Relaxed point defects in NdTa3O9 (P21/m)

Each is one defect in a periodic cell, named by the atoms that it adds and removes. Nearby atoms may have rearranged, and its site needn't be the most stable one. Unless it was free, the lattice is the bulk crystal's, which may come from another functional.

O in place of one Ta atom (Nd8O73Ta23, charge +3, atomic moments summing to 1.7 μB), loosely relaxed in r2SCAN:
104
Lattice="-0.35 7.5459 8.2093 0.35 7.5459 -8.2093 -10.8079 7.5459 -0.0037" pbc="T T T"
O -0.563 8.023 -6.502
O -5.951 10.919 -6.454
Ta -2.328 11.389 -5.76
Ta -7.897 15.031 -5.784
O -2.806 9.447 -5.693
Ta -7.691 11.422 -5.714
Ta -2.244 7.538 -5.612
O -7.085 13.277 -5.325
Nd -10.408 16.983 -4.669
Nd -5.036 9.453 -4.633
O -9.371 14.803 -4.629
O -3.804 7.298 -4.383
O -3.778 11.604 -4.393
O -9.127 11.642 -4.295
O -1.283 11.049 -3.856
O -1.311 7.882 -3.843
O -6.664 11.09 -3.801
O -6.804 15.508 -3.709
Nd -5.351 13.204 -3.577
Nd 0.028 5.699 -3.544
O -8.805 9.418 -2.77
O -3.407 9.455 -2.789
O -8.498 16.768 -2.815
O -2.297 5.704 -2.568
O -2.341 13.233 -2.591
O -7.375 16.05 -2.586
Ta -2.723 11.268 -2.477
Ta -2.802 7.624 -2.373
Ta -8.136 11.182 -2.445
O -7.351 13.169 -2.226
O -4.561 14.708 -1.757
O -9.871 19.214 -1.792
O -4.529 7.114 -1.699
O -4.509 11.737 -1.734
O -9.834 11.766 -1.734
O -10.153 14.538 -1.687
O -1.653 3.427 -1.015
O -7.074 7.956 -0.99
O -1.662 10.981 -1.002
O -7.096 18.424 -0.976
O -1.786 8.021 -0.908
O -7.09 10.834 -0.945
O -7.416 13.686 -0.916
O -10.296 9.45 -0.194
O -4.979 16.946 -0.199
O -10.274 17.026 -0.205
O -4.849 9.386 -0.116
Ta -5.372 11.125 -0.056
O -6.228 13.316 -0.149
Ta -5.415 3.8 -0.023
O -0.449 5.714 0.006
Ta -0.009 7.657 -0.016
Ta -10.777 11.274 -0.016
Ta -10.799 18.897 0.018
O -6.005 5.63 0.144
Ta -5.493 7.461 0.099
O -0.485 13.224 0.065
Ta -5.18 15.128 0.087
O -9.118 7.168 0.855
O -3.752 4.138 0.963
O -3.779 7.126 1.008
O -9.153 11.729 1.025
O -3.836 11.808 1.011
O -3.684 14.659 1.016
O -9.17 14.789 1.022
O -9.144 19.29 1.041
O -0.903 3.388 1.726
O -6.312 10.928 1.716
O -0.917 10.914 1.722
O -6.325 15.489 1.659
O -6.332 7.962 1.801
O -0.93 8.011 1.77
Ta -2.68 7.522 2.446
Ta -2.687 11.425 2.434
O -8.54 9.439 2.53
O -3.152 9.478 2.498
Ta -8.057 11.396 2.465
Ta -8.093 15.068 2.476
O -8.51 17.022 2.601
O -2.045 5.682 2.763
O -7.434 13.225 2.793
O -2.009 13.233 2.763
Nd -5.333 9.514 3.513
Nd -10.799 17.007 3.556
O -4.162 7.333 3.826
O -4.126 11.638 3.813
O -9.531 14.802 3.846
O -9.506 11.548 3.892
O -1.637 11.061 4.348
O -1.652 7.857 4.362
O -7.01 11.041 4.371
O -7.036 15.389 4.377
Nd -0.401 5.672 4.622
Nd -5.744 13.244 4.621
O -3.756 9.476 5.417
Ta -3.105 7.649 5.701
Ta -3.066 11.306 5.727
O -7.946 13.215 5.722
Ta -8.489 15.16 5.746
Ta -8.431 11.384 5.757
O -10.258 14.657 6.418
O -4.857 11.766 6.471
O -2.049 7.962 7.189
Ta -0.389 7.553 8.163

O in place of one Ta atom (Nd8O73Ta23, charge -1, atomic moments summing to 1.7 μB), loosely relaxed in r2SCAN:
104
Lattice="-0.35 7.5459 8.2093 0.35 7.5459 -8.2093 -10.8079 7.5459 -0.0037" pbc="T T T"
Ta -10.328 15.022 -8.162
O -8.727 14.736 -7.236
O -0.541 7.998 -6.47
O -5.945 10.872 -6.476
Ta -7.713 11.349 -5.751
Ta -2.244 7.507 -5.664
O -2.783 9.43 -5.676
Ta -2.291 11.368 -5.738
O -7.075 13.171 -5.458
Ta -7.729 15.026 -5.518
Nd -5.021 9.431 -4.663
Nd -10.388 16.945 -4.609
O -9.337 14.797 -4.546
O -3.79 7.26 -4.404
O -9.162 11.585 -4.389
O -3.768 11.616 -4.389
O -6.524 15.362 -4.057
O -6.662 10.976 -3.87
O -1.271 11.034 -3.853
O -1.304 7.854 -3.844
Nd 0.054 5.675 -3.558
Nd -5.507 13.264 -3.549
O -8.825 9.411 -2.826
O -3.39 9.441 -2.815
O -2.259 5.682 -2.556
O -2.269 13.21 -2.565
O -8.799 16.937 -2.609
Ta -2.759 11.276 -2.494
Ta -8.077 11.353 -2.472
O -7.582 13.104 -2.522
Ta -2.766 7.605 -2.406
O -8.046 15.73 -2.102
O -4.509 7.115 -1.784
O -9.903 11.684 -1.755
O -4.502 11.756 -1.753
O -9.901 19.288 -1.767
O -4.508 14.7 -1.75
O -10.299 14.439 -1.646
O -7.051 7.941 -1.065
O -1.671 3.39 -0.996
O -7.08 10.857 -0.963
O -1.676 10.955 -1.023
O -7.453 15.93 -1.005
O -7.08 18.552 -0.978
O -1.817 8.013 -0.893
O -10.289 9.411 -0.167
O -4.876 9.443 -0.158
O -5.019 16.943 -0.199
O -10.314 16.99 -0.192
Ta -5.376 3.763 -0.004
Ta -5.463 7.541 0.041
Ta -0.038 7.628 0.007
Ta -10.762 11.217 -0.049
Ta -5.42 11.267 -0.037
Ta -0.012 11.332 -0.007
O -5.873 5.647 0.111
O -0.523 5.67 0.083
O -5.938 13.231 0.062
O -0.5 13.194 0.141
Ta -5.256 15.011 0.06
O -3.706 4.121 0.979
O -3.743 7.156 0.997
O -9.148 11.708 1.005
O -3.752 11.726 1.005
O -9.166 14.716 0.975
O -3.688 14.684 1.006
O -9.139 19.218 0.98
O -6.344 8.022 1.645
O -0.888 3.352 1.729
O -6.312 10.907 1.741
O -0.909 10.887 1.726
O -6.333 15.498 1.681
O -0.918 7.977 1.793
Ta -8.087 15.019 2.436
Ta -2.687 7.486 2.47
O -3.125 9.443 2.541
Ta -8.071 11.354 2.466
Ta -2.67 11.382 2.456
O -8.554 16.954 2.526
O -8.558 9.447 2.566
O -1.997 5.658 2.764
O -7.432 13.194 2.783
O -1.994 13.211 2.774
Nd -5.369 9.423 3.532
Nd -10.783 16.978 3.571
O -4.103 7.268 3.833
O -4.11 11.63 3.829
O -9.539 14.777 3.813
O -9.53 11.56 3.872
O -7.029 15.375 4.324
O -1.609 7.833 4.391
O -7.024 11.019 4.38
O -1.615 11.04 4.363
Nd -0.381 5.662 4.643
Nd -5.771 13.217 4.635
O -3.711 9.446 5.414
O -7.997 13.217 5.639
Ta -3.067 11.283 5.727
Ta -8.507 15.213 5.693
Ta -3.046 7.625 5.762
Ta -8.451 11.35 5.751
O -4.832 11.742 6.45
O -10.23 14.624 6.455
O -1.988 7.91 7.218

O in place of one Ta atom (Nd8O73Ta23, charge -3), loosely relaxed in r2SCAN:
104
Lattice="-0.35 7.5459 8.2093 0.35 7.5459 -8.2093 -10.8079 7.5459 -0.0037" pbc="T T T"
O -0.578 7.972 -6.479
O -5.937 10.868 -6.458
Ta -2.344 7.493 -5.79
O -2.806 9.435 -5.662
Ta -7.723 11.319 -5.742
Ta -2.273 11.357 -5.702
Ta -7.726 15.001 -5.603
O -7.09 13.142 -5.5
Nd -5.034 9.413 -4.664
O -9.333 14.774 -4.614
Nd -10.395 16.9 -4.557
O -3.812 7.253 -4.423
O -9.174 11.583 -4.386
O -3.778 11.601 -4.369
O -6.462 15.288 -4.177
O -1.325 7.853 -3.861
O -6.681 10.944 -3.873
O -1.276 11.014 -3.807
Nd 0.053 5.711 -3.552
Nd -5.52 13.251 -3.581
O -8.833 9.408 -2.833
O -3.415 9.435 -2.806
O -2.261 5.668 -2.567
O -2.29 13.2 -2.553
Ta -2.748 7.598 -2.458
Ta -8.108 11.347 -2.459
Ta -2.785 11.266 -2.471
O -7.572 13.081 -2.55
O -8.755 16.938 -2.446
O -7.484 16.099 -2.265
O -4.514 7.116 -1.819
O -10.219 14.618 -1.806
O -4.562 14.723 -1.778
O -9.889 19.242 -1.755
O -9.909 11.726 -1.72
O -4.525 11.765 -1.748
O -7.035 7.947 -1.094
O -1.696 3.399 -0.98
O -7.095 10.861 -0.953
O -1.701 10.952 -1.001
O -1.806 7.945 -0.924
O -7.265 15.724 -0.901
O -7.051 18.574 -0.914
O -4.854 9.47 -0.167
O -4.888 17.009 -0.154
O -10.361 9.429 -0.147
Ta -10.792 15.05 -0.146
Ta -5.509 15.143 -0.081
O -10.399 16.965 -0.107
Ta -5.342 3.803 0.031
Ta -0.01 3.79 0.007
Ta -10.713 7.532 0.035
Ta -5.414 7.596 0.003
Ta -5.447 11.327 -0.015
Ta -0.012 11.3 0
O -5.818 5.681 0.131
O -5.908 13.23 0.092
O -0.472 13.189 0.132
O -0.545 5.619 0.228
O -9.065 7.209 0.925
O -3.676 4.175 1.02
O -3.723 7.189 0.995
O -9.141 11.676 1.025
O -3.762 11.714 1.014
O -9.164 14.655 0.963
O -3.81 14.78 0.964
O -9.137 19.19 0.984
O -6.372 8.048 1.568
O -6.373 15.515 1.689
O -0.881 3.292 1.801
O -0.907 7.979 1.798
O -6.323 10.899 1.754
O -0.916 10.918 1.76
Ta -8.117 14.995 2.429
Ta -2.625 7.485 2.453
Ta -8.086 11.336 2.499
Ta -2.676 11.387 2.471
O -8.586 16.929 2.517
O -8.557 9.43 2.61
O -3.123 9.442 2.563
O -1.991 5.644 2.822
O -7.436 13.18 2.791
O -2.041 13.221 2.771
Nd -5.361 9.386 3.507
Nd -10.807 16.968 3.55
O -4.082 7.257 3.839
O -4.133 11.624 3.839
O -9.557 14.756 3.812
O -9.529 11.545 3.896
O -7.043 15.363 4.318
O -1.608 7.83 4.405
O -7.014 11.011 4.401
O -1.622 11.04 4.374
Nd -5.78 13.22 4.639
Nd -0.377 5.637 4.688
O -3.729 9.445 5.415
O -8.013 13.207 5.649
Ta -3.091 7.609 5.744
Ta -3.076 11.275 5.731
Ta -8.513 15.195 5.693
Ta -8.421 11.29 5.794
O -10.246 14.631 6.44
O -4.833 11.759 6.458
O -2.013 7.882 7.2

O in place of one Ta atom (Nd8O73Ta23, charge -5), loosely relaxed in r2SCAN:
104
Lattice="-0.35 7.5459 8.2093 0.35 7.5459 -8.2093 -10.8079 7.5459 -0.0037" pbc="T T T"
O -0.611 7.979 -6.503
O -5.927 10.872 -6.485
Ta -2.377 7.49 -5.778
Ta -2.313 11.372 -5.758
O -2.823 9.451 -5.689
Ta -7.68 11.346 -5.743
Ta -7.723 15.049 -5.556
O -7.059 13.179 -5.474
O -9.355 14.759 -4.672
Nd -4.998 9.418 -4.609
Nd -10.419 16.93 -4.597
O -3.819 7.252 -4.411
O -9.147 11.567 -4.397
O -3.773 11.62 -4.381
O -6.554 15.375 -4.049
O -1.363 7.882 -3.914
O -6.657 10.956 -3.894
O -1.268 11.036 -3.839
Nd 0.028 5.669 -3.685
Nd -5.51 13.291 -3.551
O -8.964 17.111 -2.863
O -8.789 9.386 -2.831
O -3.359 9.435 -2.786
O -2.259 5.66 -2.592
O -2.267 13.21 -2.569
Ta -8.101 11.31 -2.469
Ta -2.749 11.273 -2.49
O -7.527 13.036 -2.549
Ta -2.646 7.606 -2.394
O -10.528 14.595 -2.03
O -4.438 7.127 -1.772
O -9.898 11.717 -1.768
O -4.507 11.742 -1.774
O -4.532 14.7 -1.751
O -9.902 19.386 -1.74
O -8.569 15.069 -1.179
O -1.672 3.436 -1.001
O -7.011 7.929 -1.035
O -7.066 10.814 -0.978
O -1.673 10.995 -1.009
O -7.084 18.474 -1.007
O -1.728 7.993 -0.882
O -7.301 15.385 -0.631
Ta -10.495 15.102 -0.272
O -4.826 9.428 -0.161
O -4.956 16.972 -0.204
O -10.345 9.463 -0.135
O -10.346 17.034 -0.145
Ta -5.375 7.564 0.026
Ta -5.427 11.295 -0.033
Ta -10.793 11.405 -0.014
Ta -5.563 15.113 -0.018
Ta -10.785 18.921 -0.025
O -5.844 5.651 0.083
Ta -10.704 7.586 0.056
O -5.86 13.16 0.125
O -0.405 5.686 0.171
O -0.472 13.229 0.183
O -9.052 7.252 0.936
O -3.721 4.14 0.972
O -3.695 7.144 1.004
O -9.081 11.688 0.966
O -3.714 11.673 0.965
O -3.812 14.733 0.975
O -9.107 19.232 0.992
O -9.177 14.622 1.165
O -6.302 8.003 1.642
O -0.905 3.358 1.74
O -6.289 10.873 1.731
O -0.855 7.998 1.766
O -0.888 10.934 1.759
O -6.236 15.534 1.845
Ta -2.551 7.505 2.426
Ta -2.661 11.365 2.439
O -3.123 9.436 2.533
Ta -8.054 11.37 2.47
Ta -8.028 15.015 2.512
O -8.526 16.953 2.511
O -8.542 9.463 2.554
O -1.996 5.648 2.79
O -7.334 13.191 2.782
O -2.059 13.214 2.751
Nd -5.362 9.385 3.52
Nd -10.744 16.95 3.534
O -4.077 7.277 3.835
O -4.118 11.615 3.819
O -9.524 11.693 3.779
O -9.507 14.781 3.861
O -1.595 7.84 4.37
O -7.016 11.019 4.353
O -1.612 11.01 4.353
O -7.003 15.376 4.386
Nd -0.366 5.68 4.657
Nd -5.769 13.22 4.691
O -3.72 9.449 5.412
O -8.011 13.216 5.629
Ta -3.111 7.603 5.745
Ta -8.528 11.155 5.686
Ta -3.059 11.278 5.71
Ta -8.491 15.132 5.752
O -4.828 11.735 6.437
O -10.257 14.659 6.458
O -1.999 7.9 7.173
Ta -5.775 11.304 8.165

O in place of one Ta atom (Nd8O73Ta23, charge -7), loosely relaxed in r2SCAN:
104
Lattice="-0.35 7.5459 8.2093 0.35 7.5459 -8.2093 -10.8079 7.5459 -0.0037" pbc="T T T"
Ta -5.115 11.312 -8.143
O -6.004 10.899 -6.47
O -0.552 8.003 -6.446
Ta -2.316 7.515 -5.73
Ta -2.353 11.415 -5.689
O -2.813 9.481 -5.625
Ta -7.792 11.592 -5.612
O -8.927 13.192 -5.552
O -6.589 13.179 -5.473
Ta -7.78 14.861 -5.489
Nd -5.062 9.473 -4.649
Nd -10.402 17.058 -4.576
O -3.797 7.283 -4.363
O -9.304 15.154 -4.388
O -3.805 11.651 -4.325
O -9.239 11.322 -4.215
O -6.562 15.35 -4.024
O -1.294 7.917 -3.808
O -6.697 10.982 -3.834
O -1.282 11.088 -3.782
Nd -10.498 13.349 -3.667
Nd -5.555 13.325 -3.39
O -3.388 9.473 -2.771
O -8.823 9.361 -2.694
O -7.792 13.051 -2.714
O -9.01 17.154 -2.732
O -2.228 5.692 -2.565
O -2.259 13.234 -2.521
Ta -2.721 7.609 -2.445
Ta -8.161 11.268 -2.397
Ta -2.744 11.294 -2.424
O -4.487 7.145 -1.773
O -10.177 14.583 -1.756
O -9.929 11.739 -1.667
O -4.483 11.774 -1.693
O -4.448 14.701 -1.703
O -9.896 19.421 -1.702
O -7.017 7.965 -1.031
O -1.657 11.023 -0.964
O -7.038 18.47 -1
O -1.727 3.454 -0.949
O -1.792 7.955 -0.897
O -7.035 10.928 -0.932
O -7.042 15.469 -0.94
O -10.438 16.989 -0.16
O -10.418 9.5 -0.122
O -4.846 9.457 -0.105
Ta -10.766 15.074 -0.138
Ta -5.563 15.19 -0.071
O -4.838 17.041 -0.094
Ta -0.042 3.843 0.044
Ta -10.705 18.894 0.028
O -5.852 5.685 0.079
Ta -10.676 7.578 0.095
Ta -5.426 7.593 0.078
Ta -5.379 11.358 0.062
O -5.823 13.204 0.178
O -0.576 5.676 0.269
O -0.382 13.233 0.259
O -8.994 7.464 0.924
O -8.988 18.987 0.889
O -3.741 4.213 1.044
O -3.719 7.171 1.033
O -9.153 11.732 1.025
O -3.67 11.694 1.044
O -9.157 14.733 1.007
O -3.68 14.727 1.037
O -6.353 8.017 1.669
O -0.943 3.383 1.801
O -0.922 8.006 1.819
O -6.265 10.939 1.792
O -0.862 10.93 1.795
O -6.286 15.556 1.809
Ta -2.638 7.527 2.492
Ta -8.073 11.365 2.498
Ta -2.603 11.405 2.536
Ta -8.07 15.096 2.458
O -8.477 9.506 2.571
O -3.146 9.458 2.587
O -8.536 16.977 2.582
O -7.398 13.24 2.789
O -1.982 13.238 2.84
O -2.018 5.682 2.85
Nd -5.43 9.379 3.544
Nd -10.758 16.927 3.587
O -9.531 11.713 3.836
O -4.099 7.286 3.885
O -4.122 11.659 3.853
O -9.527 14.785 3.851
O -1.594 7.842 4.421
O -1.631 11.002 4.385
O -7.017 11.05 4.386
O -7.018 15.399 4.386
Nd -0.378 5.693 4.709
Nd -5.795 13.23 4.677
O -3.723 9.468 5.438
Ta -8.517 11.163 5.734
Ta -3.085 11.332 5.748
O -7.997 13.222 5.672
Ta -3.076 7.65 5.792
Ta -8.473 15.123 5.754
O -4.832 11.771 6.459
O -10.244 14.654 6.49
O -1.97 7.918 7.226

O in place of one Ta atom (Nd8O73Ta23, charge +2, atomic moments summing to 0.9 μB), loosely relaxed in r2SCAN:
104
Lattice="-0.35 7.5459 8.2093 0.35 7.5459 -8.2093 -10.8079 7.5459 -0.0037" pbc="T T T"
O -0.575 8.016 -6.496
O -5.949 10.917 -6.445
Ta -7.889 15.026 -5.808
O -2.836 9.441 -5.693
Ta -7.693 11.42 -5.703
Ta -2.321 11.378 -5.744
Ta -2.244 7.542 -5.623
O -7.076 13.274 -5.333
O -9.372 14.791 -4.675
Nd -5.044 9.441 -4.631
Nd -10.407 16.964 -4.644
O -3.816 7.292 -4.381
O -3.786 11.59 -4.381
O -9.127 11.656 -4.284
O -1.329 7.891 -3.852
O -1.289 11.033 -3.838
O -6.672 11.085 -3.791
O -6.783 15.498 -3.731
Nd -5.346 13.207 -3.592
Nd 0.042 5.741 -3.521
O -8.819 9.426 -2.772
O -3.422 9.449 -2.777
O -8.459 16.761 -2.825
O -2.295 5.701 -2.572
O -2.349 13.224 -2.595
O -7.342 16.052 -2.603
Ta -2.725 11.261 -2.466
Ta -2.807 7.617 -2.391
Ta -8.154 11.192 -2.431
O -7.327 13.162 -2.224
O -10.12 14.744 -1.837
O -4.573 14.7 -1.759
O -9.869 19.187 -1.788
O -4.536 7.104 -1.709
O -4.515 11.738 -1.73
O -9.828 11.82 -1.705
O -1.657 3.438 -1.009
O -7.065 7.953 -1.005
O -1.674 10.981 -0.988
O -7.095 18.428 -0.966
O -1.779 7.977 -0.924
O -7.096 10.83 -0.941
O -7.388 13.695 -0.912
O -10.341 9.462 -0.174
Ta -10.756 15.129 -0.18
O -4.988 16.942 -0.201
O -4.852 9.386 -0.122
Ta -5.375 11.129 -0.054
O -6.21 13.291 -0.121
O -10.327 17.024 -0.104
Ta -5.406 3.799 -0.016
Ta -0.014 3.851 0.033
Ta -10.8 18.897 0.027
O -6.002 5.628 0.147
Ta -5.473 7.457 0.096
O -0.459 13.233 0.073
Ta -5.188 15.121 0.082
O -0.488 5.681 0.177
O -9.097 7.181 0.826
O -3.747 4.132 0.973
O -3.769 7.13 0.992
O -9.14 11.712 1.033
O -3.842 11.808 1.013
O -3.691 14.654 1.009
O -9.14 14.767 0.967
O -9.135 19.288 1.053
O -6.309 10.921 1.721
O -0.927 10.946 1.747
O -6.331 15.48 1.652
O -0.905 3.346 1.774
O -6.326 7.962 1.788
O -0.93 8.018 1.779
Ta -2.628 7.526 2.414
Ta -2.692 11.43 2.44
Ta -8.111 15.058 2.447
O -8.535 9.433 2.538
O -3.154 9.481 2.505
Ta -8.051 11.384 2.473
O -8.509 17.013 2.597
O -2.063 5.669 2.793
O -7.439 13.222 2.796
O -2.029 13.237 2.782
Nd -5.326 9.498 3.509
Nd -10.803 17.006 3.51
O -4.161 7.337 3.83
O -4.134 11.632 3.821
O -9.536 14.793 3.829
O -9.502 11.538 3.9
O -1.65 7.855 4.357
O -7.006 11.04 4.38
O -1.641 11.053 4.354
O -7.043 15.384 4.37
Nd -0.405 5.658 4.631
Nd -5.742 13.241 4.617
O -3.763 9.477 5.426
Ta -3.119 7.643 5.683
Ta -3.06 11.306 5.727
O -7.949 13.216 5.723
Ta -8.486 15.175 5.737
Ta -8.428 11.39 5.765
O -10.26 14.663 6.396
O -4.855 11.767 6.48
O -2.063 7.943 7.175
Ta -0.377 7.61 8.141

O in place of one Ta atom (Nd8O73Ta23, charge +4, atomic moments summing to 2.6 μB), loosely relaxed in r2SCAN:
104
Lattice="-0.35 7.5459 8.2093 0.35 7.5459 -8.2093 -10.8079 7.5459 -0.0037" pbc="T T T"
O -0.554 8.024 -6.499
O -5.946 10.923 -6.457
Ta -2.331 11.394 -5.76
Ta -7.892 15.032 -5.792
O -2.805 9.454 -5.692
Ta -7.679 11.424 -5.722
Ta -2.23 7.543 -5.598
O -7.084 13.278 -5.304
Nd -10.411 16.987 -4.672
Nd -5.033 9.455 -4.622
O -9.36 14.812 -4.62
O -3.8 7.307 -4.379
O -3.786 11.605 -4.388
O -9.125 11.633 -4.287
O -1.285 11.053 -3.852
O -1.306 7.886 -3.832
O -6.669 11.105 -3.784
O -6.799 15.509 -3.71
Nd -5.331 13.194 -3.58
Nd 0.024 5.7 -3.55
O -8.846 9.371 -2.773
O -3.413 9.456 -2.78
O -8.495 16.745 -2.818
O -2.302 5.702 -2.573
O -2.37 13.236 -2.588
O -7.413 15.994 -2.585
Ta -8.19 11.089 -2.485
Ta -2.716 11.264 -2.474
Ta -2.804 7.62 -2.368
O -7.438 13.247 -2.163
O -9.844 19.205 -1.785
O -4.534 7.108 -1.696
O -4.514 11.748 -1.731
O -9.831 11.765 -1.738
O -10.153 14.536 -1.682
O -4.602 14.719 -1.728
O -1.651 3.424 -1.02
O -7.078 7.974 -0.995
O -7.077 10.901 -0.989
O -1.652 10.981 -1.005
O -7.049 18.368 -0.99
O -1.789 8.019 -0.901
O -7.477 13.701 -0.902
O -10.292 9.443 -0.203
O -6.341 13.386 -0.186
O -10.27 17.023 -0.202
O -4.822 9.371 -0.132
Ta -5.355 11.092 -0.068
O -4.819 17.007 -0.138
Ta -5.403 3.845 -0.024
O -0.444 5.707 0.003
Ta -0.015 7.657 -0.019
Ta -10.783 11.262 -0.014
Ta -10.79 18.893 0.016
O -6.042 5.64 0.147
Ta -5.495 7.461 0.093
O -0.483 13.219 0.059
Ta -5.119 15.229 0.111
O -9.118 7.159 0.855
O -3.753 4.191 0.975
O -3.794 7.117 1.01
O -9.151 11.735 1.016
O -3.844 11.807 1.001
O -3.655 14.652 1.023
O -9.169 14.793 1.024
O -9.134 19.29 1.042
O -6.322 15.504 1.63
O -0.904 3.393 1.725
O -6.322 10.938 1.684
O -0.916 10.915 1.718
O -6.335 7.968 1.792
O -0.939 7.996 1.773
Ta -2.691 7.514 2.444
Ta -2.685 11.428 2.423
O -8.541 9.441 2.521
O -3.144 9.475 2.495
Ta -8.062 11.394 2.46
Ta -8.094 15.07 2.482
O -8.498 17.024 2.614
O -2.047 5.682 2.777
O -7.423 13.227 2.78
O -2.012 13.233 2.765
Nd -5.328 9.509 3.498
Nd -10.819 16.998 3.522
O -4.175 7.327 3.83
O -4.125 11.631 3.803
O -9.527 14.78 3.844
O -9.494 11.544 3.902
O -1.641 11.056 4.342
O -1.661 7.857 4.368
O -7.005 11.028 4.362
O -7.037 15.384 4.378
Nd -0.406 5.663 4.631
Nd -5.729 13.242 4.607
O -3.772 9.474 5.419
Ta -3.11 7.651 5.7
Ta -3.063 11.302 5.721
O -7.91 13.192 5.744
Ta -8.408 11.365 5.762
Ta -8.476 15.105 5.751
O -10.247 14.633 6.421
O -4.853 11.781 6.47
O -2.051 7.957 7.186
Ta -0.391 7.546 8.167

O in place of one Ta atom (Nd8O73Ta23, charge -2, atomic moments summing to 0.9 μB), loosely relaxed in r2SCAN:
104
Lattice="-0.35 7.5459 8.2093 0.35 7.5459 -8.2093 -10.8079 7.5459 -0.0037" pbc="T T T"
O -0.552 7.983 -6.463
O -5.941 10.869 -6.469
Ta -2.252 7.508 -5.682
O -2.811 9.424 -5.677
Ta -7.713 11.342 -5.742
Ta -2.28 11.359 -5.718
Ta -7.729 15.019 -5.553
O -7.067 13.164 -5.471
Nd -5.029 9.42 -4.663
O -9.339 14.781 -4.594
Nd -10.382 16.929 -4.583
O -3.805 7.254 -4.408
O -9.163 11.59 -4.385
O -3.776 11.6 -4.377
O -6.523 15.352 -4.078
O -1.326 7.861 -3.859
O -6.67 10.974 -3.864
O -1.277 11.017 -3.829
Nd -5.501 13.268 -3.566
Nd 0.062 5.699 -3.543
O -8.832 9.418 -2.832
O -3.407 9.437 -2.803
O -2.259 5.679 -2.562
O -2.277 13.203 -2.565
O -8.736 16.925 -2.596
Ta -2.767 11.273 -2.483
Ta -8.099 11.359 -2.46
O -7.577 13.103 -2.528
Ta -2.777 7.598 -2.425
O -7.982 15.741 -2.106
O -4.52 7.106 -1.791
O -10.26 14.645 -1.804
O -4.524 14.701 -1.757
O -9.897 19.256 -1.768
O -9.904 11.731 -1.727
O -4.513 11.762 -1.748
O -7.042 7.943 -1.079
O -1.687 3.404 -0.983
O -7.087 10.86 -0.96
O -1.693 10.959 -1.008
O -7.386 15.946 -0.997
O -7.068 18.568 -0.964
O -1.828 7.963 -0.902
O -4.875 9.449 -0.167
O -5 16.951 -0.187
Ta -0.011 7.51 -0.125
O -10.347 9.433 -0.144
O -10.377 16.971 -0.119
Ta -5.358 3.769 0.009
Ta 0 3.788 0.003
Ta -10.674 7.527 0.024
Ta -5.447 7.542 0.036
Ta -5.426 11.271 -0.033
Ta -0.009 11.305 0
Ta -5.273 15.018 0.047
O -5.867 5.652 0.123
O -5.946 13.231 0.066
O -0.458 13.198 0.137
O -0.53 5.625 0.231
O -9.054 7.215 0.944
O -9.135 14.694 0.922
O -3.696 4.128 0.995
O -3.737 7.164 0.988
O -9.132 11.693 1.015
O -3.763 11.729 1.009
O -3.702 14.682 0.992
O -9.13 19.203 0.987
O -6.342 8.028 1.63
O -6.311 10.9 1.747
O -0.918 10.912 1.747
O -6.34 15.496 1.674
O -0.887 3.303 1.791
O -0.92 7.984 1.797
Ta -2.644 7.489 2.444
Ta -8.102 15.009 2.408
O -3.129 9.447 2.547
Ta -8.069 11.345 2.477
Ta -2.678 11.383 2.462
O -8.554 16.942 2.521
O -8.553 9.442 2.582
O -2.014 5.647 2.803
O -7.432 13.191 2.785
O -2.014 13.213 2.787
Nd -5.358 9.4 3.528
Nd -10.792 16.976 3.535
O -4.094 7.272 3.837
O -4.122 11.627 3.837
O -9.541 14.767 3.797
O -9.524 11.553 3.886
O -7.033 15.372 4.317
O -1.603 7.833 4.391
O -7.012 11.02 4.39
O -1.62 11.033 4.369
Nd -5.771 13.221 4.628
Nd -0.382 5.649 4.658
O -3.72 9.448 5.422
O -7.996 13.219 5.642
Ta -3.06 7.618 5.739
Ta -3.062 11.281 5.73
Ta -8.501 15.224 5.682
Ta -8.442 11.354 5.763
O -10.227 14.632 6.433
O -4.83 11.748 6.459
O -2.002 7.89 7.202
